Relaxed structures: Fm-3m Al(100) on Fm-3m KCl(100)

5 cells of Al(100) on 2 of KCl(100), with [031] along [001]; the film is strained by −0.8% and −0.8% in the plane and +1.0% along its normal. The learned potential PET-MAD placed the film on the substrate, for up to three pairs of terminations. DFT then relaxed up to 6 Å on each side of the interface, with the rest of the substrate held and the rest of the film rigid, and the same atoms of each slab alone.

The interface (Al30Cl12K12), relaxed in r2SCAN+rVV10:
54
Lattice="4.4126 4.4126 0 -4.4126 4.4126 0 0 0 43.2" pbc="T T F"
Cl -0.002 0.002 7.043
Cl -0.002 4.414 7.043
K -2.207 2.208 7.069
K 2.205 2.208 7.069
Cl -2.204 2.209 10.161
Cl 2.209 2.209 10.161
K -4.405 4.418 10.161
K 0.007 4.418 10.161
Cl 0 0 13.286
K -2.206 2.206 13.286
K 2.206 2.206 13.286
Cl 0 4.413 13.286
K 0 0 16.406
Cl -2.206 2.206 16.406
Cl 2.206 2.206 16.406
K 0 4.413 16.406
Cl 0.004 0.004 19.515
K -2.203 2.209 19.486
K 2.209 2.212 19.534
Cl 0.002 4.417 19.515
Cl -2.198 2.206 22.55
K -4.402 4.414 22.593
K 0.006 4.415 22.593
Cl -2.197 6.623 22.693
Al -2.16 6.642 25.983
Al -0.395 3.106 26.113
Al -3.036 3.994 26.111
Al 3.129 4.877 26.112
Al 0.487 5.766 26.11
Al 0.497 1.348 28.09
Al -2.16 2.23 28.1
Al 1.371 3.985 28.09
Al -1.278 4.887 28.09
Al -0.405 7.524 28.09
Al -0.396 3.116 30.068
Al -3.046 3.993 30.068
Al 3.139 4.879 30.068
Al 0.489 5.757 30.068
Al -2.16 6.643 30.068
Al 0.488 1.348 32.037
Al -2.16 2.23 32.037
Al 1.371 3.995 32.037
Al -1.277 4.878 32.037
Al -0.395 7.525 32.037
Al -0.396 3.113 34.064
Al -3.044 3.995 34.064
Al 3.134 4.878 34.064
Al 0.487 5.76 34.064
Al -2.161 6.643 34.064
Al 0.487 1.346 36.106
Al -2.16 2.228 36.106
Al 1.37 3.993 36.106
Al -1.278 4.876 36.106
Al -0.395 7.524 36.106

The strained slab of Fm-3m Al(100) alone (Al30), relaxed in r2SCAN+rVV10:
30
Lattice="4.4126 4.4126 0 -4.4126 4.4126 0 0 0 24" pbc="T T F"
Al -0.393 3.111 7.069
Al -3.04 3.993 7.069
Al 3.138 4.876 7.069
Al 0.49 5.758 7.069
Al -2.158 6.641 7.069
Al 0.49 1.346 9.07
Al -2.158 2.228 9.07
Al 1.373 3.993 9.07
Al -1.275 4.876 9.07
Al -0.393 7.524 9.07
Al -0.393 3.111 11.045
Al -3.04 3.994 11.045
Al 3.137 4.876 11.045
Al 0.49 5.758 11.045
Al -2.158 6.641 11.045
Al 0.49 1.346 13.015
Al -2.158 2.228 13.015
Al 1.372 3.994 13.015
Al -1.276 4.876 13.015
Al -0.393 7.524 13.015
Al -0.394 3.111 15.042
Al -3.042 3.993 15.042
Al 3.136 4.876 15.042
Al 0.488 5.758 15.042
Al -2.159 6.641 15.042
Al 0.489 1.344 17.083
Al -2.159 2.227 17.083
Al 1.371 3.992 17.083
Al -1.276 4.874 17.083
Al -0.394 7.522 17.083
